Relaxed structures from a DFT study of CH3CCH adsorbed on Ru(10-15)

They can include metastable forms and reference structures, such as a clean host or a free molecule. Learned potentials proposed many of the starting structures, and made any amorphous part.

A slab (C3H4Ru80), relaxed in rev-vdW-DF2 with the first 40 atoms held:
87
Lattice="12.5651 0 0 -1.1695 10.7792 0 0 0 25" pbc="T T F"
Ru 6.883 0.747 6
Ru 6.591 3.442 6
Ru 6.299 6.136 6
Ru 6.006 8.831 6
Ru 0.308 0.034 6.134
Ru 0.016 2.728 6.134
Ru -0.276 5.423 6.134
Ru -0.569 8.118 6.134
Ru 4.544 1.856 6.803
Ru 4.252 4.551 6.803
Ru 3.96 7.246 6.803
Ru 3.667 9.941 6.803
Ru 10.535 1.143 6.937
Ru 10.242 3.838 6.937
Ru 9.95 6.533 6.937
Ru 9.657 9.227 6.937
Ru 2.498 0.271 7.607
Ru 2.205 2.966 7.607
Ru 1.913 5.661 7.607
Ru 1.621 8.355 7.607
Ru 8.196 2.252 7.741
Ru 7.903 4.947 7.741
Ru 7.611 7.642 7.741
Ru 7.318 10.337 7.741
Ru 0.159 1.381 8.411
Ru -0.134 4.075 8.411
Ru -0.426 6.77 8.411
Ru -0.718 9.465 8.411
Ru 6.149 0.667 8.544
Ru 5.857 3.362 8.544
Ru 5.564 6.057 8.544
Ru 5.272 8.752 8.544
Ru 10.385 2.49 9.214
Ru 10.092 5.185 9.214
Ru 9.8 7.88 9.214
Ru 9.508 10.574 9.214
Ru 3.81 1.777 9.348
Ru 3.518 4.471 9.348
Ru 3.225 7.166 9.348
Ru 2.933 9.861 9.348
Ru 8.341 0.907 10.008
Ru 8.044 3.6 9.982
Ru 7.757 6.293 10.008
Ru 7.474 8.991 10.01
Ru 1.769 0.19 10.113
Ru 1.476 2.882 10.117
Ru 1.184 5.587 10.116
Ru 0.889 8.276 10.112
Ru 5.998 2.016 10.806
Ru 5.704 4.708 10.806
Ru 5.415 7.412 10.795
Ru 5.122 10.093 10.798
Ru 11.969 1.31 10.948
Ru 11.684 3.994 10.947
Ru 11.387 6.678 10.948
Ru 11.088 9.383 10.942
Ru 3.933 0.428 11.645
Ru 3.634 3.122 11.638
Ru 3.347 5.811 11.648
Ru 3.05 8.513 11.64
Ru 9.043 7.788 11.741
Ru 8.749 10.502 11.74
Ru 9.642 2.377 11.758
Ru 9.344 5.135 11.757
Ru 1.609 1.509 12.331
Ru 1.298 4.232 12.317
Ru 1.022 6.952 12.329
Ru 0.693 9.618 12.323
Ru 7.527 0.786 12.475
Ru 7.251 3.516 12.53
Ru 6.937 6.239 12.473
Ru 6.678 8.905 12.473
Ru 11.914 2.693 13.123
Ru 11.629 5.315 13.122
Ru 11.321 8.046 13.085
Ru 11.028 10.738 13.085
Ru 5.297 1.929 13.236
Ru 5.005 4.643 13.237
Ru 4.725 7.331 13.231
Ru 4.435 10.023 13.235
C 9.268 3.73 13.343
H 8.324 3.626 14.067
C 10.46 3.865 14.136
C 10.391 3.866 15.646
H 9.956 2.918 16.009
H 9.739 4.687 15.996
H 11.377 3.991 16.112

A slab (C3H4Ru80), relaxed in rev-vdW-DF2 with the first 40 atoms held:
87
Lattice="12.5651 0 0 -1.1695 10.7792 0 0 0 25" pbc="T T F"
Ru 6.883 0.747 6
Ru 6.591 3.442 6
Ru 6.299 6.136 6
Ru 6.006 8.831 6
Ru 0.308 0.034 6.134
Ru 0.016 2.728 6.134
Ru -0.276 5.423 6.134
Ru -0.569 8.118 6.134
Ru 4.544 1.856 6.803
Ru 4.252 4.551 6.803
Ru 3.96 7.246 6.803
Ru 3.667 9.941 6.803
Ru 10.535 1.143 6.937
Ru 10.242 3.838 6.937
Ru 9.95 6.533 6.937
Ru 9.657 9.227 6.937
Ru 2.498 0.271 7.607
Ru 2.205 2.966 7.607
Ru 1.913 5.661 7.607
Ru 1.621 8.355 7.607
Ru 8.196 2.252 7.741
Ru 7.903 4.947 7.741
Ru 7.611 7.642 7.741
Ru 7.318 10.337 7.741
Ru 0.159 1.381 8.411
Ru -0.134 4.075 8.411
Ru -0.426 6.77 8.411
Ru -0.718 9.465 8.411
Ru 6.149 0.667 8.544
Ru 5.857 3.362 8.544
Ru 5.564 6.057 8.544
Ru 5.272 8.752 8.544
Ru 10.385 2.49 9.214
Ru 10.092 5.185 9.214
Ru 9.8 7.88 9.214
Ru 9.508 10.574 9.214
Ru 3.81 1.777 9.348
Ru 3.518 4.471 9.348
Ru 3.225 7.166 9.348
Ru 2.933 9.861 9.348
Ru 8.353 0.908 10.016
Ru 8.06 3.599 10.018
Ru 7.768 6.297 10.017
Ru 7.472 8.99 10.009
Ru 1.766 0.191 10.111
Ru 1.472 2.883 10.123
Ru 1.18 5.583 10.122
Ru 0.888 8.276 10.109
Ru 5.999 2.015 10.8
Ru 5.706 4.711 10.8
Ru 5.416 7.405 10.798
Ru 5.121 10.099 10.802
Ru 11.97 1.302 10.945
Ru 11.673 3.994 10.944
Ru 11.388 6.685 10.947
Ru 11.088 9.382 10.937
Ru 3.925 0.421 11.64
Ru 3.625 3.126 11.645
Ru 3.335 5.812 11.648
Ru 3.052 8.514 11.635
Ru 9.039 7.809 11.742
Ru 8.751 10.48 11.739
Ru 9.597 2.395 11.828
Ru 9.312 5.104 11.809
Ru 1.617 1.511 12.333
Ru 1.291 4.233 12.342
Ru 1.03 6.954 12.329
Ru 0.696 9.617 12.321
Ru 7.526 0.804 12.475
Ru 7.228 3.519 12.477
Ru 6.942 6.221 12.475
Ru 6.668 8.904 12.474
Ru 11.882 2.662 13.076
Ru 11.584 5.341 13.081
Ru 11.325 8.058 13.087
Ru 11.036 10.722 13.086
Ru 5.295 1.933 13.23
Ru 5.005 4.639 13.233
Ru 4.72 7.333 13.232
Ru 4.432 10.021 13.237
C 9.815 4.475 13.806
C 9.977 3.049 13.863
H 9.354 4.994 14.667
H 9.749 1.206 15.007
C 9.569 2.286 15.104
H 8.492 2.432 15.309
H 10.125 2.661 15.982

A slab (C3H4Ru80), relaxed in rev-vdW-DF2 with the first 40 atoms held:
87
Lattice="12.5651 0 0 -1.1695 10.7792 0 0 0 25" pbc="T T F"
Ru 6.883 0.747 6
Ru 6.591 3.442 6
Ru 6.299 6.136 6
Ru 6.006 8.831 6
Ru 0.308 0.034 6.134
Ru 0.016 2.728 6.134
Ru -0.276 5.423 6.134
Ru -0.569 8.118 6.134
Ru 4.544 1.856 6.803
Ru 4.252 4.551 6.803
Ru 3.96 7.246 6.803
Ru 3.667 9.941 6.803
Ru 10.535 1.143 6.937
Ru 10.242 3.838 6.937
Ru 9.95 6.533 6.937
Ru 9.657 9.227 6.937
Ru 2.498 0.271 7.607
Ru 2.205 2.966 7.607
Ru 1.913 5.661 7.607
Ru 1.621 8.355 7.607
Ru 8.196 2.252 7.741
Ru 7.903 4.947 7.741
Ru 7.611 7.642 7.741
Ru 7.318 10.337 7.741
Ru 0.159 1.381 8.411
Ru -0.134 4.075 8.411
Ru -0.426 6.77 8.411
Ru -0.718 9.465 8.411
Ru 6.149 0.667 8.544
Ru 5.857 3.362 8.544
Ru 5.564 6.057 8.544
Ru 5.272 8.752 8.544
Ru 10.385 2.49 9.214
Ru 10.092 5.185 9.214
Ru 9.8 7.88 9.214
Ru 9.508 10.574 9.214
Ru 3.81 1.777 9.348
Ru 3.518 4.471 9.348
Ru 3.225 7.166 9.348
Ru 2.933 9.861 9.348
Ru 8.346 0.907 10.009
Ru 8.067 3.606 10.02
Ru 7.767 6.283 10.019
Ru 7.47 8.992 10.015
Ru 1.769 0.195 10.111
Ru 1.47 2.892 10.116
Ru 1.181 5.58 10.118
Ru 0.885 8.284 10.113
Ru 5.996 2.013 10.803
Ru 5.707 4.711 10.794
Ru 5.413 7.404 10.799
Ru 5.127 10.099 10.793
Ru 11.965 1.292 10.94
Ru 11.677 3.996 10.943
Ru 11.377 6.688 10.944
Ru 11.097 9.381 10.944
Ru 3.927 0.433 11.636
Ru 3.631 3.115 11.64
Ru 3.336 5.816 11.645
Ru 3.044 8.507 11.643
Ru 9.629 2.391 11.738
Ru 9.03 7.807 11.734
Ru 8.748 10.496 11.739
Ru 9.309 5.092 11.849
Ru 1.565 1.532 12.327
Ru 1.295 4.227 12.338
Ru 0.998 6.94 12.319
Ru 0.745 9.657 12.316
Ru 7.543 0.817 12.473
Ru 7.229 3.488 12.478
Ru 6.937 6.228 12.473
Ru 6.663 8.907 12.469
Ru 11.902 2.636 13.081
Ru 11.623 5.343 13.114
Ru 11.308 8.021 13.107
Ru 11.025 10.731 13.083
Ru 5.304 1.932 13.236
Ru 5.005 4.632 13.226
Ru 4.718 7.332 13.232
Ru 4.434 10.024 13.228
C 9.563 5.529 13.887
C 10.227 6.727 14.205
H 8.763 3.667 14.698
C 8.946 4.712 15.003
H 7.981 5.151 15.308
H 10.266 7.038 15.271
H 9.606 4.7 15.889

A slab (C3H4Ru80), relaxed in rev-vdW-DF2 with the first 40 atoms held:
87
Lattice="12.5651 0 0 -1.1695 10.7792 0 0 0 25" pbc="T T F"
Ru 6.883 0.747 6
Ru 6.591 3.442 6
Ru 6.299 6.136 6
Ru 6.006 8.831 6
Ru 0.308 0.034 6.134
Ru 0.016 2.728 6.134
Ru -0.276 5.423 6.134
Ru -0.569 8.118 6.134
Ru 4.544 1.856 6.803
Ru 4.252 4.551 6.803
Ru 3.96 7.246 6.803
Ru 3.667 9.941 6.803
Ru 10.535 1.143 6.937
Ru 10.242 3.838 6.937
Ru 9.95 6.533 6.937
Ru 9.657 9.227 6.937
Ru 2.498 0.271 7.607
Ru 2.205 2.966 7.607
Ru 1.913 5.661 7.607
Ru 1.621 8.355 7.607
Ru 8.196 2.252 7.741
Ru 7.903 4.947 7.741
Ru 7.611 7.642 7.741
Ru 7.318 10.337 7.741
Ru 0.159 1.381 8.411
Ru -0.134 4.075 8.411
Ru -0.426 6.77 8.411
Ru -0.718 9.465 8.411
Ru 6.149 0.667 8.544
Ru 5.857 3.362 8.544
Ru 5.564 6.057 8.544
Ru 5.272 8.752 8.544
Ru 10.385 2.49 9.214
Ru 10.092 5.185 9.214
Ru 9.8 7.88 9.214
Ru 9.508 10.574 9.214
Ru 3.81 1.777 9.348
Ru 3.518 4.471 9.348
Ru 3.225 7.166 9.348
Ru 2.933 9.861 9.348
Ru 8.346 0.907 10.008
Ru 8.055 3.605 10.005
Ru 7.768 6.298 10.005
Ru 7.466 8.994 10.02
Ru 1.77 0.194 10.112
Ru 1.473 2.888 10.109
Ru 1.182 5.584 10.114
Ru 0.884 8.277 10.111
Ru 6.001 2.02 10.797
Ru 5.703 4.707 10.795
Ru 5.419 7.413 10.77
Ru 5.127 10.097 10.798
Ru 11.97 1.299 10.932
Ru 11.676 3.993 10.932
Ru 11.387 6.689 10.935
Ru 11.092 9.387 10.933
Ru 3.621 3.124 11.641
Ru 3.328 5.8 11.633
Ru 3.019 8.531 11.641
Ru 3.931 0.436 11.658
Ru 9.627 2.412 11.741
Ru 9.338 5.106 11.741
Ru 9.066 7.805 11.726
Ru 8.747 10.498 11.746
Ru 1.584 1.535 12.32
Ru 1.287 4.229 12.32
Ru 0.999 6.922 12.32
Ru 0.696 9.62 12.326
Ru 7.544 0.808 12.468
Ru 7.272 3.508 12.459
Ru 7.033 6.203 12.514
Ru 6.698 8.904 12.52
Ru 11.884 2.655 13.078
Ru 11.593 5.345 13.082
Ru 11.311 8.046 13.08
Ru 11.007 10.742 13.08
Ru 5.323 1.97 13.225
Ru 4.666 7.371 13.222
Ru 4.407 10.068 13.23
Ru 5.05 4.685 13.258
C 6.588 7.467 14.197
C 6.024 6.192 14.496
H 7.115 8.019 14.992
C 6.112 5.595 15.883
H 5.464 4.713 16.009
H 7.147 5.276 16.085
H 5.819 6.343 16.639

A slab (C3H4Ru80), relaxed in rev-vdW-DF2 with the first 40 atoms held:
87
Lattice="12.5651 0 0 -1.1695 10.7792 0 0 0 25" pbc="T T F"
Ru 6.883 0.747 6
Ru 6.591 3.442 6
Ru 6.299 6.136 6
Ru 6.006 8.831 6
Ru 0.308 0.034 6.134
Ru 0.016 2.728 6.134
Ru -0.276 5.423 6.134
Ru -0.569 8.118 6.134
Ru 4.544 1.856 6.803
Ru 4.252 4.551 6.803
Ru 3.96 7.246 6.803
Ru 3.667 9.941 6.803
Ru 10.535 1.143 6.937
Ru 10.242 3.838 6.937
Ru 9.95 6.533 6.937
Ru 9.657 9.227 6.937
Ru 2.498 0.271 7.607
Ru 2.205 2.966 7.607
Ru 1.913 5.661 7.607
Ru 1.621 8.355 7.607
Ru 8.196 2.252 7.741
Ru 7.903 4.947 7.741
Ru 7.611 7.642 7.741
Ru 7.318 10.337 7.741
Ru 0.159 1.381 8.411
Ru -0.134 4.075 8.411
Ru -0.426 6.77 8.411
Ru -0.718 9.465 8.411
Ru 6.149 0.667 8.544
Ru 5.857 3.362 8.544
Ru 5.564 6.057 8.544
Ru 5.272 8.752 8.544
Ru 10.385 2.49 9.214
Ru 10.092 5.185 9.214
Ru 9.8 7.88 9.214
Ru 9.508 10.574 9.214
Ru 3.81 1.777 9.348
Ru 3.518 4.471 9.348
Ru 3.225 7.166 9.348
Ru 2.933 9.861 9.348
Ru 8.348 0.906 10.006
Ru 8.054 3.604 10.007
Ru 7.761 6.295 9.993
Ru 7.471 8.987 10.007
Ru 1.769 0.192 10.112
Ru 1.469 2.885 10.11
Ru 1.178 5.581 10.113
Ru 0.885 8.275 10.111
Ru 5.999 2.021 10.793
Ru 5.716 4.718 10.798
Ru 5.426 7.398 10.797
Ru 5.123 10.094 10.792
Ru 11.968 1.298 10.933
Ru 11.674 3.994 10.936
Ru 11.381 6.689 10.933
Ru 11.087 9.383 10.936
Ru 3.616 3.112 11.649
Ru 3.327 5.815 11.611
Ru 3.029 8.515 11.648
Ru 3.931 0.427 11.66
Ru 9.627 2.409 11.74
Ru 9.328 5.104 11.738
Ru 9.034 7.795 11.742
Ru 8.749 10.492 11.738
Ru 1.576 1.531 12.323
Ru 1.285 4.229 12.32
Ru 0.99 6.921 12.32
Ru 0.696 9.62 12.323
Ru 7.549 0.82 12.46
Ru 7.281 3.498 12.467
Ru 6.958 6.209 12.549
Ru 6.693 8.928 12.466
Ru 11.886 2.653 13.08
Ru 11.59 5.346 13.08
Ru 11.297 8.043 13.078
Ru 11.008 10.739 13.082
Ru 5.32 1.945 13.226
Ru 4.443 10.021 13.225
Ru 5.012 4.547 13.276
Ru 4.701 7.414 13.275
C 6.201 6.128 14.49
C 4.828 5.977 14.731
H 6.952 6.21 15.291
H 2.95 5.728 15.745
C 4.011 5.889 15.982
H 4.358 5.055 16.614
H 4.098 6.819 16.567
